Relaxed structures: Fm-3m KF(100) on Fm-3m LiCl(100)

1 cell of KF(100) on 1 of LiCl(100), with [01-1] along [011]; the film is strained by −3.7% and −3.7% in the plane and +1.5% along its normal. The learned potential PET-MAD placed the film on the substrate, for up to three pairs of terminations. DFT then relaxed up to 6 Å on each side of the interface, with the rest of the substrate held and the rest of the film rigid, and the same atoms of each slab alone.

The interface (8 Cl, 7 F, 7 K and 8 Li atoms), relaxed in r2SCAN+rVV10:
30
Lattice="3.5939 0 0 0 3.5939 0 0 0 50.4" pbc="T T F"
Cl 0.003 3.591 6.83
Li 1.8 1.8 7.006
Li 0.009 0.006 9.371
Cl 1.797 1.795 9.437
Cl 0 0 11.955
Li 1.797 1.797 11.955
Li 0 0 14.496
Cl 1.797 1.797 14.496
Cl 0 0 17.038
Li 1.797 1.797 17.038
Li 0 0 19.579
Cl 1.797 1.797 19.579
Cl 0.001 0.008 22.119
Li 1.798 1.819 22.105
Cl 1.797 1.811 24.62
Li 3.593 0.016 24.693
F 0.011 0.046 27.386
K 1.811 1.844 27.551
K 0.029 0.06 30.157
F 1.829 1.853 30.19
F 0.042 0.069 32.853
K 1.839 1.865 32.853
K 0.042 0.069 35.529
F 1.839 1.865 35.529
F 0.042 0.069 38.206
K 1.839 1.865 38.206
K 0.05 0.076 40.886
F 1.847 1.873 40.892
F 0.042 0.068 43.547
K 1.839 1.865 43.57

The strained slab of Fm-3m KF(100) alone (7 F and 7 K atoms), relaxed in r2SCAN+rVV10:
14
Lattice="3.5939 0 0 0 3.5939 0 0 0 30.24" pbc="T T F"
F 0.041 0.067 7.101
K 1.837 1.866 7.076
K 0.038 0.07 9.771
F 1.836 1.867 9.764
F 0.042 0.069 12.447
K 1.839 1.865 12.447
K 0.042 0.069 15.123
F 1.839 1.865 15.123
F 0.042 0.069 17.8
K 1.839 1.865 17.8
K 0.05 0.076 20.48
F 1.847 1.873 20.486
F 0.042 0.068 23.142
K 1.839 1.865 23.164
